Relaxed structures from a DFT study of Si(nPr)(OMe)3 adsorbed on α-cristobalite SiO2(101) with 2.4 OSiMe3 and 2.4 OH per nm²

They can include metastable forms and reference structures, such as a clean host or a free molecule. Learned potentials proposed many of the starting structures, and made any amorphous part.

A slab (C18H64O67Si37), relaxed in r2SCAN+rVV10 with the first 40 atoms held:
186
Lattice="12.8567 0 0 -2.0524 12.6918 0 0 0 36" pbc="T T F"
H 7.08 2.814 5
H 3.353 5.987 5
H -0.375 9.16 5
H 8.755 12.333 5
H 1.73 0.184 5.474
H 10.859 3.357 5.474
H 7.132 6.53 5.474
H 3.405 9.703 5.474
O 5.86 1.102 6.332
O 2.133 4.275 6.332
O 11.262 7.448 6.332
O 7.535 10.621 6.332
Si 6.589 2.542 6.355
Si 2.862 5.715 6.355
Si -0.866 8.888 6.355
Si 8.264 12.061 6.355
Si 2.254 0.294 6.843
O 9.267 0.518 6.773
Si 11.383 3.467 6.843
O 5.539 3.691 6.773
Si 7.656 6.64 6.843
O 1.812 6.864 6.773
Si 3.929 9.813 6.843
O 10.941 10.037 6.773
O 0 2.816 6.898
O 9.129 5.989 6.898
O 5.402 9.162 6.898
O 1.675 12.335 6.898
Si 5.232 0.017 7.345
O 2.383 1.84 7.29
Si 1.505 3.19 7.345
O 11.512 5.013 7.29
Si 10.634 6.363 7.345
O 7.785 8.186 7.29
Si 6.907 9.536 7.345
O 4.058 11.358 7.29
O 7.806 2.577 7.414
O 4.078 5.75 7.414
O 0.351 8.923 7.414
O 9.48 12.096 7.414
Si 9.105 1.718 7.846
Si 5.378 4.896 7.84
Si 1.647 8.067 7.839
Si 10.777 11.236 7.843
O 10.408 2.673 7.865
O 6.682 5.848 7.865
O 2.956 9.015 7.866
O -0.773 12.188 7.867
O 5.253 0.661 8.83
O 1.537 3.808 8.846
O 10.679 6.99 8.833
O 6.928 10.143 8.854
O 8.923 1.107 9.327
O 5.189 4.305 9.326
O 1.426 7.477 9.322
O 10.572 10.608 9.314
O 2.195 11.371 10.199
Si 4.878 0.164 10.318
O 0.502 1.881 10.255
O 9.701 5.03 10.264
Si 10.308 6.525 10.334
O 5.947 8.191 10.284
Si 1.147 3.357 10.353
Si 6.561 9.685 10.362
O 3.667 6.932 10.597
O 11.138 0.556 10.702
O 7.418 3.801 10.689
O -0.059 10.054 10.653
Si 9.636 1.133 10.78
Si 5.896 4.316 10.775
Si 2.167 7.503 10.752
Si -1.565 10.633 10.758
O 9.185 7.514 10.941
O 3.76 1.116 10.997
O 0.08 4.383 10.995
O 5.458 10.664 11.029
O 6.192 0.217 11.244
Si 1.415 10.39 11.226
Si 12.623 0.862 11.277
O 2.462 3.379 11.294
Si 8.906 4.047 11.279
O 11.614 6.614 11.273
Si 5.113 7.207 11.262
O 7.858 9.734 11.32
O -1.476 12.147 11.321
O 9.675 2.636 11.368
O 5.905 5.808 11.418
O 2.244 9.008 11.36
O 5.058 3.316 11.716
O 8.781 0.188 11.767
O 1.351 6.575 11.775
O 10.441 9.71 11.77
Si 3.68 2.486 11.86
Si -0.028 5.733 11.877
Si 9.084 8.837 11.871
Si 5.352 12.044 11.875
O -0.229 1.551 12.726
O 1.359 11.049 12.71
O 8.892 4.653 12.785
O 4.975 7.834 12.756
H 4.483 8.658 12.828
H 1.113 11.978 12.761
H 8.408 5.47 12.934
O 3.475 2.109 13.415
H 6.137 2.078 13.426
O -0.271 5.434 13.434
O 8.866 8.392 13.394
O 5.05 11.739 13.424
H 12.628 1.003 13.538
H 3.539 5.255 13.54
H -0.013 8.511 13.609
H 7.862 1.909 13.722
H 11.128 8.218 13.918
H -1 11.401 13.922
H 6.681 6.314 14.041
H 5.07 4.558 14.076
H 6.16 9.591 14.085
C 6.872 1.778 14.171
H 0.826 3.575 14.235
H 10.199 10.826 14.203
C -0.73 8.119 14.338
H 10.984 2.872 14.444
C 4.03 4.728 14.363
H 10.16 1.304 14.512
C -1.819 11.369 14.639
Si 6.687 0.006 14.725
Si 3.224 3.095 14.745
H 2.134 12.651 14.722
Si -0.261 6.38 14.803
H 2.149 6.935 14.828
Si 8.072 8.213 14.838
O 12.701 0.022 14.949
C 7.317 6.512 14.908
H 6.812 2.48 15.006
C 1.397 3.097 15.029
H 8.061 5.718 15.002
C 6.796 9.54 14.964
H 1.096 2.048 15.059
C 10.446 2.183 15.097
H 7.285 10.51 15.082
H 2.838 11.073 15.07
H 4.03 5.396 15.225
H -0.668 8.759 15.221
C 2.936 12.145 15.259
H 9.544 2.669 15.471
H -1.485 10.844 15.534
H 10.43 5.461 15.573
C 1.435 6.543 15.556
H 6.667 6.446 15.785
H 6.154 9.382 15.834
H 6.824 12.566 15.943
H 1.12 3.546 15.985
C 11.439 5.531 15.987
H 1.836 5.62 15.966
O 11.269 1.834 16.214
H 11.785 4.511 16.173
H 10.112 7.753 16.205
C 5.766 12.464 16.185
H 5.047 2.215 16.254
C 3.974 2.394 16.301
C 9.259 8.425 16.255
H 9.619 9.454 16.311
H 2.793 12.319 16.327
Si 12.07 0.442 16.413
H 1.367 7.27 16.372
H 3.484 1.466 16.598
H 5.622 11.503 16.678
O 9.068 11.846 16.773
H 7.569 0.557 16.909
H 11.383 6.044 16.95
H 0.008 12.158 16.898
H 3.795 3.127 17.095
H 8.724 8.211 17.186
H 1.008 1.637 17.554
C 0.488 0.692 17.735
C -0.545 12.241 17.841
H 7.834 10.748 17.966
H -1.067 11.284 17.967
C 8.488 11.617 18.047
H 7.89 12.473 18.373
H -0.028 0.818 18.695
H 9.258 11.409 18.796
H 3.044 0.677 18.871
H 1.166 11.619 19.033
C 0.44 12.433 18.987
H -0.082 12.474 19.946

A slab (C18H64O67Si37), relaxed in r2SCAN+rVV10 with the first 40 atoms held:
186
Lattice="12.8567 0 0 -2.0524 12.6918 0 0 0 36" pbc="T T F"
H 7.08 2.814 5
H 3.353 5.987 5
H -0.375 9.16 5
H 8.755 12.333 5
H 1.73 0.184 5.474
H 10.859 3.357 5.474
H 7.132 6.53 5.474
H 3.405 9.703 5.474
O 5.86 1.102 6.332
O 2.133 4.275 6.332
O 11.262 7.448 6.332
O 7.535 10.621 6.332
Si 6.589 2.542 6.355
Si 2.862 5.715 6.355
Si -0.866 8.888 6.355
Si 8.264 12.061 6.355
Si 2.254 0.294 6.843
O 9.267 0.518 6.773
Si 11.383 3.467 6.843
O 5.539 3.691 6.773
Si 7.656 6.64 6.843
O 1.812 6.864 6.773
Si 3.929 9.813 6.843
O 10.941 10.037 6.773
O 0 2.816 6.898
O 9.129 5.989 6.898
O 5.402 9.162 6.898
O 1.675 12.335 6.898
Si 5.232 0.017 7.345
O 2.383 1.84 7.29
Si 1.505 3.19 7.345
O 11.512 5.013 7.29
Si 10.634 6.363 7.345
O 7.785 8.186 7.29
Si 6.907 9.536 7.345
O 4.058 11.358 7.29
O 7.806 2.577 7.414
O 4.078 5.75 7.414
O 0.351 8.923 7.414
O 9.48 12.096 7.414
Si 9.105 1.724 7.832
Si 5.377 4.892 7.846
Si 1.648 8.066 7.841
O 10.411 2.672 7.865
O 6.681 5.846 7.865
O 2.956 9.014 7.866
Si 10.778 11.234 7.855
O -0.774 12.189 7.865
O 5.275 0.635 8.836
O 1.549 3.799 8.845
O 10.682 7 8.831
O 6.903 10.152 8.85
O 8.887 1.127 9.308
O 5.184 4.296 9.333
O 1.426 7.471 9.321
O 10.588 10.642 9.347
O 9.626 5.051 10.196
O 2.153 11.382 10.23
Si 4.853 0.169 10.322
O 0.535 1.853 10.276
Si 1.153 3.344 10.344
Si 10.268 6.532 10.319
O 5.884 8.215 10.28
Si 6.511 9.704 10.354
O 11.119 0.591 10.633
Si 9.617 1.162 10.742
O 7.386 3.772 10.723
O 3.636 6.916 10.659
Si 5.87 4.314 10.796
Si 2.135 7.497 10.769
O -0.097 10.099 10.769
Si -1.609 10.659 10.827
O 3.74 1.178 10.911
O 0.035 4.342 10.945
O 9.16 7.538 10.925
O 5.414 10.692 11.023
Si 8.887 4.066 11.248
O 6.138 0.224 11.294
Si 12.574 0.879 11.28
O 9.69 2.667 11.337
O 2.437 3.409 11.32
O 11.553 6.557 11.291
Si 5.097 7.211 11.279
O 7.81 9.754 11.305
Si 1.405 10.404 11.29
O 5.909 5.82 11.402
O 2.207 9 11.368
O -1.556 12.165 11.424
O 8.76 0.221 11.717
O 5.022 3.351 11.765
O 1.29 6.555 11.761
O 10.373 9.724 11.811
Si 3.657 2.489 11.855
Si -0.067 5.679 11.852
Si 9.016 8.845 11.873
Si 5.336 12.074 11.872
O 8.931 4.7 12.741
O 12.476 1.506 12.773
O 5.019 7.818 12.784
O 1.459 11.017 12.784
H 12.131 2.398 12.877
H 8.432 5.507 12.901
H 4.613 8.684 12.893
H 1.146 11.905 12.977
O 3.416 2.006 13.368
H 7.805 2.247 13.442
O -0.28 5.262 13.388
O 8.709 8.368 13.369
H -0.118 8.303 13.507
O 5.16 11.812 13.45
H 11.03 7.998 13.818
H 6.145 1.917 13.94
H 3.536 5.068 13.888
H 10.058 0.503 14.075
H 6.692 6.144 14.169
C -0.83 7.926 14.248
H 6.345 9.909 14.209
C 7.188 1.866 14.258
H 5.056 4.328 14.398
H -0.67 12.324 14.413
H 0.841 3.447 14.501
Si 7.687 0.127 14.708
C 4.005 4.459 14.666
H -1.385 10.717 14.651
Si 3.208 2.783 14.834
Si -0.366 6.205 14.767
Si 7.985 8.139 14.843
H 1.831 9.126 14.83
H 3.206 10.246 14.803
C 9.539 0.06 14.927
H 2.057 6.66 14.94
H 8.188 5.629 14.99
C 7.396 6.378 14.974
H 10.533 12.183 15.025
H 0.979 1.808 15.143
H 7.321 2.55 15.102
H -0.775 8.586 15.116
C 6.521 9.265 15.07
C -1.331 11.733 15.053
H 7.856 11.732 15.05
C 1.389 2.817 15.203
H 5.612 8.685 15.24
H 10.287 5.246 15.324
C 2.401 9.846 15.419
H 3.964 5.027 15.598
C 1.276 6.325 15.628
H 9.827 0.625 15.819
C 11.245 5.334 15.84
O 1.571 10.933 15.81
H 6.836 6.273 15.908
H 6.677 9.909 15.936
H 11.599 4.321 16.048
H 3.811 0.735 16.061
H 5.142 1.893 16.12
H 1.601 5.391 16.082
H 9.618 9.543 16.067
H 3.685 12.211 16.109
C 4.058 1.795 16.154
H 1.205 3.188 16.215
H 10.081 7.844 16.163
C 9.232 8.524 16.17
C 4.766 12.238 16.245
H 2.827 9.338 16.29
H 1.188 7.084 16.412
O -0.87 11.754 16.402
H 5.09 11.24 16.54
H 11.079 5.832 16.797
Si 0.411 10.911 16.953
H 7.034 0.228 17.074
H 3.721 2.134 17.138
H 8.748 8.451 17.148
O 0.079 9.318 17.199
H -0.917 7.799 18.131
C -0.734 8.866 18.269
H 11.158 9.381 18.288
H 3.144 0.072 18.384
H 3.023 11.148 18.355
C 0.944 11.691 18.546
C 2.229 11.069 19.105
H -0.233 9.01 19.232
H 2.08 9.996 19.273
H 0.134 11.612 19.282
H 4.931 0.101 20.241
C 2.691 11.728 20.398
H 3.611 11.277 20.777
H 1.929 11.64 21.176

A slab (C18H64O67Si37), relaxed in r2SCAN+rVV10 with the first 40 atoms held:
186
Lattice="12.8567 0 0 -2.0524 12.6918 0 0 0 36" pbc="T T F"
H 7.08 2.814 5
H 3.353 5.987 5
H -0.375 9.16 5
H 8.755 12.333 5
H 1.73 0.184 5.474
H 10.859 3.357 5.474
H 7.132 6.53 5.474
H 3.405 9.703 5.474
O 5.86 1.102 6.332
O 2.133 4.275 6.332
O 11.262 7.448 6.332
O 7.535 10.621 6.332
Si 6.589 2.542 6.355
Si 2.862 5.715 6.355
Si -0.866 8.888 6.355
Si 8.264 12.061 6.355
Si 2.254 0.294 6.843
O 9.267 0.518 6.773
Si 11.383 3.467 6.843
O 5.539 3.691 6.773
Si 7.656 6.64 6.843
O 1.812 6.864 6.773
Si 3.929 9.813 6.843
O 10.941 10.037 6.773
O 0 2.816 6.898
O 9.129 5.989 6.898
O 5.402 9.162 6.898
O 1.675 12.335 6.898
Si 5.232 0.017 7.345
O 2.383 1.84 7.29
Si 1.505 3.19 7.345
O 11.512 5.013 7.29
Si 10.634 6.363 7.345
O 7.785 8.186 7.29
Si 6.907 9.536 7.345
O 4.058 11.358 7.29
O 7.806 2.577 7.414
O 4.078 5.75 7.414
O 0.351 8.923 7.414
O 9.48 12.096 7.414
Si 9.102 1.721 7.839
Si 5.375 4.89 7.843
Si 1.651 8.064 7.846
Si 10.78 11.241 7.84
O 10.41 2.669 7.866
O 6.681 5.842 7.867
O 2.954 9.018 7.864
O -0.772 12.194 7.864
O 5.28 0.642 8.834
O 10.654 7.006 8.83
O 6.938 10.153 8.846
O 1.528 3.795 8.855
O 8.88 1.13 9.321
O 5.169 4.261 9.313
O 1.469 7.454 9.328
O 10.591 10.651 9.326
O 9.659 5.018 10.199
Si 4.914 0.172 10.333
O 0.553 1.837 10.283
Si 10.286 6.504 10.318
O 5.916 8.22 10.258
O 2.259 11.366 10.26
Si 1.165 3.331 10.363
Si 6.557 9.698 10.354
O 11.124 0.588 10.59
O 7.398 3.709 10.645
O 3.688 6.907 10.696
O -0.031 10.153 10.681
Si 9.624 1.154 10.75
Si 5.891 4.283 10.757
Si 2.183 7.475 10.779
Si -1.556 10.658 10.774
O 3.788 1.156 10.944
O 0.062 4.307 11.034
O 9.169 7.451 11.005
O 5.489 10.719 11.003
Si 8.872 4.04 11.225
O 11.605 6.558 11.238
O 6.22 0.261 11.272
Si 12.569 0.858 11.259
O 2.464 3.379 11.319
O 5.976 5.794 11.325
Si 5.172 7.204 11.278
O 7.877 9.722 11.288
Si 1.456 10.391 11.277
O 9.697 2.656 11.362
O 2.215 8.976 11.375
O -1.554 12.148 11.421
O 10.472 9.651 11.713
O 8.814 0.22 11.773
O 5.046 3.353 11.767
O 1.336 6.522 11.764
Si 3.688 2.48 11.87
Si -0.044 5.691 11.875
Si 9.091 8.826 11.861
Si 5.381 12.072 11.878
O 8.812 4.699 12.708
O 5.174 7.892 12.728
O 12.429 1.487 12.752
H 11.94 2.314 12.822
H 8.567 5.629 12.76
O 1.441 11.003 12.78
H 0.974 11.832 12.921
O 3.473 2.035 13.393
O -0.349 5.389 13.423
H -1.307 8.422 13.432
O 8.881 8.453 13.415
O 5.138 11.778 13.436
H 5.179 7.344 13.54
H 8.949 11.595 13.532
H 7.445 2.165 13.615
H 0.418 8.246 13.724
H 5.731 1.866 13.924
H 6.443 5.042 13.906
H -0.773 12.656 14.034
H 0.774 3.243 14.068
H 10.479 10.896 14.069
H 4.784 4.476 14.203
C -0.572 8.118 14.174
H 6.231 9.911 14.24
C 6.73 1.77 14.343
C 9.44 11.071 14.357
H 2.714 7.641 14.527
H 3.537 9.21 14.461
C 5.632 5.012 14.632
Si -0.764 6.346 14.726
H 9.592 6.306 14.717
Si 8.633 9.44 14.746
Si 7.205 0.032 14.805
H 9.615 0.583 14.812
Si 2.673 1.858 14.835
C 1.913 0.159 14.902
C 1.4 3.188 14.955
O 5.255 6.359 14.951
H -0.628 8.819 15.01
C 6.806 9.44 15.035
H 0.601 12.054 14.997
H 1.889 4.156 15.082
H 10.291 4.726 15.065
H 6.507 8.391 15.072
C 3.001 8.519 15.113
H 6.791 2.408 15.228
H 9.443 11.742 15.216
C 10.392 5.798 15.255
C 8.905 0.2 15.548
H 5.971 4.483 15.521
H 2.1 9.003 15.492
H 2.992 11.8 15.584
H 1.261 0.095 15.778
H 0.747 3.027 15.816
H 1.421 6.207 15.951
H 6.531 9.894 15.989
C 4.002 11.872 15.994
H 7.254 11.972 15.966
H 4.706 1.387 16.208
C 0.362 6.105 16.188
O 3.828 8.168 16.227
H 10.46 8.561 16.249
H 4.351 10.853 16.18
C 3.858 2.065 16.255
H 4.225 3.091 16.31
H 10.247 5.971 16.323
C 9.388 8.742 16.3
H 8.845 0.936 16.357
Si 4.624 6.771 16.417
H 8.897 7.815 16.601
H 0.215 5.141 16.676
O 3.67 5.485 16.769
H 7.474 5.797 16.881
H 0.11 6.885 16.915
H 3.948 12.386 16.957
H 9.212 9.476 17.093
H 3.32 1.857 17.186
H 6.419 7.958 17.566
C 5.902 7.009 17.738
C 6.925 5.868 17.827
H 6.407 4.909 17.945
H 2.426 4.39 17.955
C 3.093 5.248 18.043
H 2.51 6.108 18.385
H 5.39 7.123 18.702
H 3.864 5.018 18.785
H 8.462 6.99 18.864
H 8.643 5.238 19.005
C 7.914 6.051 18.971
H 7.396 6.079 19.933

A slab (C18H64O67Si37), relaxed in r2SCAN+rVV10 with the first 40 atoms held:
186
Lattice="12.8567 0 0 -2.0524 12.6918 0 0 0 36" pbc="T T F"
H 7.08 2.814 5
H 3.353 5.987 5
H -0.375 9.16 5
H 8.755 12.333 5
H 1.73 0.184 5.474
H 10.859 3.357 5.474
H 7.132 6.53 5.474
H 3.405 9.703 5.474
O 5.86 1.102 6.332
O 2.133 4.275 6.332
O 11.262 7.448 6.332
O 7.535 10.621 6.332
Si 6.589 2.542 6.355
Si 2.862 5.715 6.355
Si -0.866 8.888 6.355
Si 8.264 12.061 6.355
Si 2.254 0.294 6.843
O 9.267 0.518 6.773
Si 11.383 3.467 6.843
O 5.539 3.691 6.773
Si 7.656 6.64 6.843
O 1.812 6.864 6.773
Si 3.929 9.813 6.843
O 10.941 10.037 6.773
O 0 2.816 6.898
O 9.129 5.989 6.898
O 5.402 9.162 6.898
O 1.675 12.335 6.898
Si 5.232 0.017 7.345
O 2.383 1.84 7.29
Si 1.505 3.19 7.345
O 11.512 5.013 7.29
Si 10.634 6.363 7.345
O 7.785 8.186 7.29
Si 6.907 9.536 7.345
O 4.058 11.358 7.29
O 7.806 2.577 7.414
O 4.078 5.75 7.414
O 0.351 8.923 7.414
O 9.48 12.096 7.414
Si 9.105 1.724 7.831
Si 5.377 4.892 7.845
Si 1.647 8.067 7.843
O 10.411 2.671 7.865
O 6.681 5.846 7.865
O 2.957 9.014 7.866
Si 10.778 11.234 7.855
O -0.774 12.189 7.866
O 5.274 0.634 8.837
O 1.548 3.794 8.848
O 10.683 6.999 8.832
O 6.9 10.156 8.847
O 8.887 1.123 9.305
O 5.188 4.293 9.33
O 1.425 7.482 9.328
O 10.585 10.635 9.344
O 9.65 5.034 10.187
O 2.164 11.369 10.229
Si 4.864 0.157 10.322
O 0.552 1.841 10.287
Si 1.167 3.334 10.35
Si 10.28 6.519 10.321
O 5.894 8.204 10.266
Si 6.515 9.694 10.349
O 11.128 0.588 10.62
Si 9.624 1.15 10.735
O 7.4 3.782 10.717
O 3.635 6.929 10.654
Si 5.88 4.311 10.79
Si 2.132 7.502 10.778
O -0.096 10.09 10.758
Si -1.61 10.644 10.823
O 3.749 1.156 10.927
O 9.166 7.51 10.942
O 0.051 4.326 10.964
O 5.418 10.672 11.032
Si 8.904 4.058 11.243
O 6.153 0.212 11.286
Si 12.579 0.865 11.28
O 9.694 2.653 11.336
O 2.46 3.4 11.313
O 11.568 6.543 11.289
Si 5.099 7.211 11.271
O 7.822 9.742 11.286
Si 1.399 10.406 11.291
O 5.9 5.814 11.401
O 2.195 9 11.396
O -1.558 12.149 11.422
O 8.776 0.198 11.707
O 5.045 3.332 11.755
O 1.299 6.547 11.767
O 10.377 9.702 11.804
Si 3.676 2.479 11.855
Si -0.055 5.669 11.863
Si 9.015 8.829 11.875
Si 5.347 12.06 11.872
O 8.963 4.694 12.733
O 12.474 1.48 12.778
O 5.029 7.825 12.772
O 1.421 11.061 12.773
H 12.122 2.369 12.886
H 8.448 5.488 12.907
H 4.633 8.695 12.882
H 1.181 11.986 12.889
O 3.442 2.009 13.374
H 7.881 2.224 13.421
O -0.267 5.255 13.401
O 8.687 8.378 13.374
H -0.226 8.279 13.539
O 5.167 11.81 13.451
H 3.383 5.099 13.8
H 10.937 7.868 13.786
H 6.209 1.942 13.909
H 6.666 6.101 13.998
H 10.089 0.402 14.057
C 7.248 1.868 14.236
H 6.309 9.891 14.201
H 10.752 10.872 14.204
H 4.965 4.458 14.26
C -0.942 7.873 14.262
H -0.73 11.96 14.449
H 0.847 3.425 14.512
C 3.92 4.537 14.571
Si 7.705 0.122 14.708
Si 3.229 2.826 14.819
Si -0.411 6.178 14.789
Si 7.918 8.087 14.816
C 9.556 0.029 14.934
H 8.09 5.581 14.94
C 7.301 6.33 14.858
C -1.586 11.488 14.942
H 1.982 6.765 15.013
H 1.451 9.408 15.032
H 2.932 10.374 14.961
H 1.024 1.772 15.09
H 7.392 2.558 15.073
H -0.985 8.571 15.1
C 6.482 9.246 15.06
H 7.855 11.707 15.133
C 1.408 2.789 15.198
H 5.562 8.688 15.247
H 10.269 5.144 15.335
H 10.589 12.268 15.294
H 3.891 5.127 15.489
C 2.148 10.008 15.623
H 6.666 6.218 15.742
C 1.215 6.356 15.675
H 9.849 0.653 15.785
C 11.229 5.245 15.844
H 6.666 9.888 15.923
H 11.612 4.237 16.027
O -1.177 10.649 16.015
H 5.239 2.087 16.065
H 1.589 5.423 16.095
H 3.695 12.278 16.139
H 3.96 0.873 16.152
C 4.162 1.946 16.157
H 1.208 3.122 16.219
H 9.939 7.637 16.199
C 9.126 8.361 16.2
H 9.573 9.357 16.157
O 1.491 11.139 16.199
C 4.778 12.261 16.249
H 2.585 9.388 16.409
H 1.082 7.069 16.495
H 5.066 11.248 16.535
H 11.061 5.718 16.814
Si 0.082 10.991 17.007
H 7.088 0.235 17.077
H 3.857 2.335 17.133
H 1.744 0.695 17.157
H 8.595 8.27 17.152
C -0.247 12.581 17.898
O 0.222 9.689 17.979
H 11.057 9.177 18.073
H 10.48 12.238 18.072
H -0.639 7.871 18.376
H 2.654 0.142 18.542
C -0.841 8.933 18.535
H 0.053 1.971 18.578
C -1.545 12.549 18.715
C 0.181 1.205 19.347
H -1.468 11.788 19.498
H -0.902 9.114 19.611
H 12.12 1.164 19.937
H 0.99 1.531 20.006

A slab (C12H48O64Si36), relaxed in r2SCAN+rVV10 with the first 40 atoms held:
160
Lattice="12.8567 0 0 -2.0524 12.6918 0 0 0 29" pbc="T T F"
H 7.08 2.814 5
H 3.353 5.987 5
H -0.375 9.16 5
H 8.755 12.333 5
H 1.73 0.184 5.474
H 10.859 3.357 5.474
H 7.132 6.53 5.474
H 3.405 9.703 5.474
O 5.86 1.102 6.332
O 2.133 4.275 6.332
O 11.262 7.448 6.332
O 7.535 10.621 6.332
Si 6.589 2.542 6.355
Si 2.862 5.715 6.355
Si -0.866 8.888 6.355
Si 8.264 12.061 6.355
Si 2.254 0.294 6.843
O 9.267 0.518 6.773
Si 11.383 3.467 6.843
O 5.539 3.691 6.773
Si 7.656 6.64 6.843
O 1.812 6.864 6.773
Si 3.929 9.813 6.843
O 10.941 10.037 6.773
O 0 2.816 6.898
O 9.129 5.989 6.898
O 5.402 9.162 6.898
O 1.675 12.335 6.898
Si 5.232 0.017 7.345
O 2.383 1.84 7.29
Si 1.505 3.19 7.345
O 11.512 5.013 7.29
Si 10.634 6.363 7.345
O 7.785 8.186 7.29
Si 6.907 9.536 7.345
O 4.058 11.358 7.29
O 7.806 2.577 7.414
O 4.078 5.75 7.414
O 0.351 8.923 7.414
O 9.48 12.096 7.414
Si 9.102 1.722 7.84
Si 1.651 8.07 7.832
Si 10.778 11.237 7.849
O 10.411 2.669 7.866
Si 5.376 4.888 7.851
O 6.679 5.844 7.867
O 2.957 9.018 7.866
O -0.773 12.19 7.866
O 5.288 0.649 8.83
O 10.678 6.99 8.831
O 6.935 10.141 8.848
O 1.517 3.798 8.854
O 8.874 1.144 9.325
O 5.177 4.278 9.333
O 1.439 7.464 9.305
O 10.578 10.651 9.34
O 9.519 5.103 10.232
O 2.105 11.447 10.22
Si 4.823 0.227 10.316
O 0.42 1.911 10.287
Si 10.2 6.568 10.31
O 5.858 8.274 10.327
Si 1.075 3.386 10.355
Si 6.497 9.758 10.358
O 11.048 0.583 10.7
O 3.617 6.914 10.719
Si 9.561 1.202 10.782
O 3.712 1.274 10.843
O 7.328 3.731 10.794
Si 5.827 4.325 10.814
Si 2.13 7.534 10.757
O 9.103 7.622 10.843
O -0.11 10.126 10.771
Si -1.618 10.693 10.816
O 5.411 10.816 10.902
O -0.024 4.415 10.956
O 6.071 0.276 11.333
Si 12.516 0.896 11.295
Si 8.824 4.094 11.297
O 11.46 6.605 11.315
Si 5.092 7.24 11.3
O 2.213 9.047 11.313
O 7.773 9.818 11.348
Si 1.398 10.438 11.271
O 9.674 2.718 11.351
O 2.332 3.427 11.367
O 5.915 5.848 11.352
O -1.561 12.207 11.395
O 1.226 6.639 11.735
O 8.675 0.323 11.789
O 4.917 3.441 11.811
Si -0.127 5.763 11.849
Si 9 8.889 11.843
O 10.357 9.77 11.8
Si 3.583 2.527 11.86
Si 5.284 12.108 11.865
O 12.451 1.497 12.804
O 8.86 4.725 12.792
O 5.043 7.934 12.763
O 1.448 11.046 12.774
H 11.96 2.313 12.937
H 8.554 5.63 12.915
H 0.967 11.861 12.944
O 3.357 1.97 13.346
O 8.752 8.323 13.329
O -0.291 5.453 13.421
H 4.474 7.568 13.443
H 0.057 8.615 13.445
O 5.095 11.7 13.404
H 7.432 2.067 13.666
H 5.707 1.778 13.906
H 0.912 3.442 14.022
H 11.317 8.144 14.018
H -0.85 12.559 14.108
H 2.521 5.756 14.203
H 9.058 11.271 14.248
H 2.369 7.52 14.303
C -0.482 8.169 14.285
C 6.689 1.672 14.366
H 6.182 9.687 14.468
Si 0.174 6.468 14.665
H 10.502 10.378 14.721
Si 2.6 1.799 14.811
C 2.051 6.574 14.752
Si 5.07 12.606 14.799
C 1.879 0.086 14.938
H 9.548 0.371 14.901
Si 8.527 8.924 14.867
C 1.275 3.085 14.983
C 9.449 10.54 14.96
H 0.578 11.99 15.009
H -0.358 8.842 15.138
H 6.259 8.071 15.169
C 6.705 9.068 15.198
H 6.717 2.308 15.253
H 2.861 11.703 15.444
H 0.417 2.697 15.537
H 1.666 3.944 15.53
C 6.753 12.658 15.592
H 1.276 0.033 15.849
H 2.415 6.549 15.783
H 8.88 6.671 15.821
C 3.852 11.729 15.901
H 7.099 11.683 15.929
H 4.178 10.693 16.028
H 9.394 10.987 15.955
H 4.302 3.067 16.07
H 11.255 5.509 16.084
C 9.216 7.682 16.068
H 10.305 7.678 16.089
H 4.617 1.336 16.219
C 3.831 2.087 16.176
C -0.559 5.79 16.236
H 6.532 9.476 16.198
H 8.77 0.629 16.461
H -0.025 4.91 16.593
H 3.77 12.179 16.892
H -0.528 6.544 17.026
H 3.302 2.076 17.134
H 8.864 7.905 17.078

The free adsorbate (C6H16O3Si), relaxed in r2SCAN+rVV10:
26
C6H16O3Si
Si -0.411 0.44 -0.483
C 2.729 -0.277 2.244
C 1.753 -0.493 1.094
C 0.819 0.702 0.876
H 3.389 -1.136 2.381
H 3.353 0.6 2.063
H 2.193 -0.112 3.182
H 2.314 -0.687 0.174
H 1.162 -1.396 1.281
H 0.28 0.93 1.804
H 1.404 1.6 0.648
C -2.149 -0.945 1.014
O -1.383 -0.847 -0.175
H -1.507 -1.103 1.887
H -2.821 -1.799 0.919
H -2.749 -0.044 1.18
C -2.251 2.021 -1.609
O -1.263 1.824 -0.606
H -2.723 2.987 -1.432
H -1.8 2.02 -2.604
H -3.018 1.241 -1.569
C 0.545 -1.161 -2.469
O 0.265 0.119 -1.929
H 0.576 -1.072 -3.556
H 1.516 -1.523 -2.122
H -0.223 -1.886 -2.192
